Relaxed structures: Pnma GeS(100) on Pnma SrZnO2(001)

5 cells of GeS(100) on 4 of SrZnO2(001), with [011] along [100]; the film is strained by +1.7% and −4.4% in the plane and +0.6% along its normal. The learned potential PET-MAD placed the film on the substrate, for up to three pairs of terminations. DFT then relaxed up to 6 Å on each side of the interface, with the rest of the substrate held and the rest of the film rigid, and the same atoms of each slab alone.

The interface (50 Ge, 64 O, 50 S, 32 Sr and 32 Zn atoms), relaxed in r2SCAN+rVV10:
228
Lattice="0 5.7911 0 -13.3317 0 0 0 0 61.44" pbc="T T F"
O -10.831 4.408 6.974
O -7.499 4.408 6.974
O -4.165 4.408 6.974
O -0.833 4.408 6.974
Zn -12.498 3.937 7.672
Zn -9.165 3.937 7.672
Zn -5.832 3.937 7.672
Zn -2.499 3.937 7.672
Sr -10.832 0.884 7.927
Sr -7.499 0.884 7.927
Sr -4.166 0.884 7.927
Sr -0.833 0.884 7.927
O -12.499 2.442 8.973
O -9.166 2.442 8.973
O -5.834 2.442 8.973
O -2.501 2.442 8.973
O -12.5 5.423 9.297
O -9.167 5.423 9.297
O -5.834 5.423 9.297
O -2.501 5.423 9.297
Sr -10.832 3.903 10.411
Sr -7.499 3.903 10.411
Sr -4.166 3.903 10.411
Sr -0.833 3.903 10.411
Zn -12.497 1.105 10.534
Zn -9.165 1.105 10.534
Zn -5.832 1.105 10.534
Zn -2.499 1.105 10.534
O -10.831 1.493 11.51
O -7.498 1.493 11.51
O -4.165 1.493 11.51
O -0.832 1.493 11.51
O -12.498 4.286 12.398
O -9.165 4.286 12.398
O -5.833 4.286 12.398
O -2.5 4.286 12.398
Sr -12.498 1.783 13.429
Sr -9.165 1.783 13.429
Sr -5.833 1.783 13.429
Sr -2.5 1.783 13.429
Zn -10.832 4.606 13.415
Zn -7.499 4.606 13.415
Zn -4.166 4.606 13.415
Zn -0.833 4.606 13.415
O -10.832 0.29 14.684
O -7.499 0.29 14.684
O -4.166 0.29 14.684
O -0.833 0.29 14.684
O -10.832 3.185 14.857
O -7.499 3.185 14.857
O -4.166 3.185 14.857
O -0.833 3.185 14.857
Zn -10.832 1.711 16.126
Zn -7.499 1.711 16.126
Zn -4.166 1.711 16.126
Zn -0.833 1.711 16.126
Sr -12.498 4.679 16.112
Sr -9.165 4.679 16.112
Sr -5.833 4.679 16.112
Sr -2.5 4.679 16.112
O -12.498 1.391 17.144
O -9.165 1.391 17.144
O -5.833 1.391 17.144
O -2.5 1.391 17.144
O -10.832 4.4 18.057
O -7.499 4.4 18.057
O -4.166 4.4 18.057
O -0.833 4.4 18.057
Sr -10.832 1.112 19.088
Sr -7.499 1.112 19.088
Sr -4.166 1.112 19.088
Sr -0.833 1.112 19.088
Zn -12.498 4.08 19.074
Zn -9.165 4.08 19.074
Zn -5.833 4.08 19.074
Zn -2.5 4.08 19.074
O -12.498 2.606 20.343
O -9.165 2.606 20.343
O -5.833 2.606 20.343
O -2.5 2.606 20.343
O -12.498 5.501 20.516
O -9.165 5.501 20.516
O -5.833 5.501 20.516
O -2.5 5.501 20.516
Zn -12.498 1.185 21.785
Zn -9.165 1.185 21.785
Zn -5.833 1.185 21.785
Zn -2.5 1.185 21.785
Sr -10.832 4.008 21.771
Sr -7.499 4.008 21.771
Sr -4.166 4.008 21.771
Sr -0.833 4.008 21.771
O -10.832 1.505 22.803
O -7.499 1.505 22.803
O -4.166 1.505 22.803
O -0.833 1.505 22.803
O -12.475 4.274 23.691
O -9.166 4.304 23.738
O -5.843 4.301 23.685
O -2.509 4.292 23.688
Sr -12.481 1.848 24.743
Sr -2.506 1.841 24.727
Sr -9.171 1.865 24.749
Zn -10.844 4.668 24.724
Zn -7.477 4.709 24.706
Zn -4.179 4.695 24.689
Zn -0.826 4.655 24.655
Sr -5.832 1.901 24.758
O -0.797 0.327 25.878
O -4.232 0.365 25.936
O -10.834 0.346 25.986
O -7.475 0.382 25.984
O -0.816 3.303 26.157
O -7.498 3.359 26.215
O -4.171 3.36 26.195
O -10.839 3.283 26.257
Zn -0.849 1.759 27.31
Zn -7.525 1.837 27.405
Zn -4.086 1.823 27.378
Sr -2.475 4.736 27.383
Sr -12.539 4.789 27.416
Sr -9.176 4.785 27.355
Zn -10.825 1.774 27.515
Sr -5.815 4.881 27.49
O -2.469 1.245 28.064
O -12.543 1.371 28.228
O -5.791 1.691 28.193
O -9.129 1.324 28.285
Ge -0.161 1.971 29.993
Ge -5.926 2.506 30.036
Ge -3.329 0.232 30.233
S -8.966 4.533 30.344
S -0.943 5.527 30.343
Ge -8.745 1.156 30.363
Ge -11.215 4.225 30.42
S -3.551 2.595 30.464
S -6.288 0.29 30.633
S -11.3 1.859 30.869
S -3.522 5.759 32.641
S -0.923 2.549 32.667
S -11.571 4.743 32.672
S -6.259 3.407 32.845
Ge -0.681 4.877 32.838
Ge -3.256 2.422 32.95
Ge -5.945 5.761 32.999
S -8.868 1.145 33.108
Ge -11.204 1.297 33.251
Ge -8.399 3.393 33.659
Ge -0.034 1.091 35.73
Ge -5.367 2.249 35.73
Ge -10.699 3.408 35.73
Ge -2.7 4.566 35.73
Ge -8.033 5.724 35.73
S -10.39 0.008 36.029
S -2.391 1.167 36.029
S -7.723 2.325 36.029
S -13.056 3.483 36.029
S -5.057 4.641 36.029
S -13.056 0.59 38.109
S -5.057 1.748 38.109
S -10.39 2.907 38.109
S -2.391 4.065 38.109
S -7.723 5.223 38.109
Ge -10.7 0.514 38.407
Ge -2.701 1.673 38.407
Ge -8.034 2.831 38.407
Ge -0.035 3.989 38.407
Ge -5.368 5.147 38.407
Ge -8.72 0.761 41.022
Ge -0.721 1.919 41.022
Ge -6.054 3.077 41.022
Ge -11.386 4.235 41.022
Ge -3.387 5.394 41.022
S -6.364 0.682 41.321
S -11.696 1.841 41.321
S -3.697 2.999 41.321
S -9.03 4.157 41.321
S -1.031 5.315 41.321
S -3.695 0.106 43.4
S -9.028 1.264 43.4
S -1.029 2.422 43.4
S -6.361 3.58 43.4
S -11.694 4.738 43.4
Ge -6.052 0.185 43.701
Ge -11.385 1.343 43.701
Ge -3.386 2.502 43.701
Ge -8.719 3.66 43.701
Ge -0.719 4.818 43.701
Ge -0.034 1.091 46.313
Ge -5.367 2.249 46.313
Ge -10.699 3.408 46.313
Ge -2.7 4.566 46.313
Ge -8.033 5.724 46.313
S -10.39 0.008 46.611
S -2.391 1.167 46.611
S -7.723 2.325 46.611
S -13.056 3.483 46.611
S -5.057 4.641 46.611
S -13.056 0.59 48.691
S -5.057 1.748 48.691
S -10.39 2.907 48.691
S -2.391 4.065 48.691
S -7.723 5.223 48.691
Ge -10.7 0.514 48.989
Ge -2.701 1.673 48.989
Ge -8.034 2.831 48.989
Ge -0.035 3.989 48.989
Ge -5.368 5.147 48.989
Ge -8.728 0.928 51.717
Ge -0.729 2.086 51.717
Ge -6.062 3.244 51.717
Ge -11.395 4.403 51.717
Ge -3.395 5.561 51.717
S -6.371 0.846 52.035
S -11.704 2.004 52.035
S -3.705 3.163 52.035
S -9.038 4.321 52.035
S -1.039 5.479 52.035
S -3.703 0.284 54.062
S -9.036 1.442 54.062
S -1.036 2.601 54.062
S -6.369 3.759 54.062
S -11.702 4.917 54.062
Ge -6.072 0.358 54.391
Ge -11.405 1.516 54.391
Ge -3.406 2.674 54.391
Ge -8.738 3.833 54.391
Ge -0.739 4.991 54.391

The strained slab of Pnma GeS(100) alone (50 Ge and 50 S atoms), relaxed in r2SCAN+rVV10:
100
Lattice="0 5.7911 0 -13.3317 0 0 0 0 38.4" pbc="T T F"
Ge -8.685 0.969 7.213
Ge -0.685 2.126 7.213
Ge -6.018 3.286 7.212
Ge -11.351 4.443 7.213
Ge -3.351 5.601 7.213
S -6.32 0.904 7.515
S -11.653 2.062 7.515
S -3.654 3.22 7.516
S -8.987 4.379 7.515
S -0.987 5.536 7.515
S -3.647 0.312 9.56
S -8.981 1.47 9.56
S -0.981 2.628 9.559
S -6.315 3.788 9.559
S -11.647 4.945 9.56
Ge -6.009 0.384 9.867
Ge -11.342 1.541 9.867
Ge -3.343 2.699 9.868
Ge -8.677 3.858 9.867
Ge -0.676 5.016 9.867
Ge -13.316 1.151 12.569
Ge -5.317 2.309 12.569
Ge -10.65 3.468 12.569
Ge -2.651 4.626 12.569
Ge -7.984 5.784 12.569
S -10.34 0.068 12.868
S -2.341 1.227 12.868
S -7.674 2.385 12.868
S -13.007 3.543 12.868
S -5.008 4.701 12.868
S -13.007 0.65 14.948
S -5.008 1.808 14.948
S -10.34 2.967 14.948
S -2.341 4.125 14.948
S -7.674 5.283 14.948
Ge -10.651 0.575 15.246
Ge -2.652 1.733 15.246
Ge -7.985 2.891 15.246
Ge -13.317 4.049 15.246
Ge -5.318 5.207 15.246
Ge -8.671 0.821 17.861
Ge -0.671 1.979 17.861
Ge -6.004 3.137 17.861
Ge -11.337 4.295 17.861
Ge -3.338 5.454 17.861
S -6.314 0.743 18.16
S -11.647 1.901 18.16
S -3.648 3.059 18.16
S -8.981 4.217 18.16
S -0.982 5.375 18.16
S -3.646 0.166 20.239
S -8.978 1.324 20.239
S -0.979 2.482 20.239
S -6.312 3.64 20.239
S -11.645 4.798 20.239
Ge -6.003 0.245 20.54
Ge -11.335 1.404 20.54
Ge -3.336 2.562 20.54
Ge -8.669 3.72 20.54
Ge -0.67 4.878 20.54
Ge -13.316 1.151 23.152
Ge -5.317 2.309 23.152
Ge -10.65 3.468 23.152
Ge -2.651 4.626 23.152
Ge -7.984 5.784 23.152
S -10.34 0.068 23.45
S -2.341 1.227 23.45
S -7.674 2.385 23.45
S -13.007 3.543 23.45
S -5.008 4.701 23.45
S -13.007 0.65 25.53
S -5.008 1.808 25.53
S -10.34 2.967 25.53
S -2.341 4.125 25.53
S -7.674 5.283 25.53
Ge -10.651 0.575 25.828
Ge -2.652 1.733 25.828
Ge -7.985 2.891 25.828
Ge -13.317 4.049 25.828
Ge -5.318 5.207 25.828
Ge -8.679 0.988 28.556
Ge -0.68 2.146 28.556
Ge -6.012 3.305 28.556
Ge -11.345 4.463 28.556
Ge -3.346 5.621 28.556
S -6.322 0.906 28.873
S -11.655 2.064 28.873
S -3.656 3.223 28.873
S -8.988 4.381 28.873
S -0.989 5.539 28.873
S -3.653 0.344 30.9
S -8.986 1.502 30.9
S -0.987 2.661 30.9
S -6.32 3.819 30.9
S -11.652 4.977 30.9
Ge -6.023 0.418 31.23
Ge -11.355 1.576 31.23
Ge -3.356 2.734 31.23
Ge -8.689 3.893 31.23
Ge -0.69 5.051 31.23
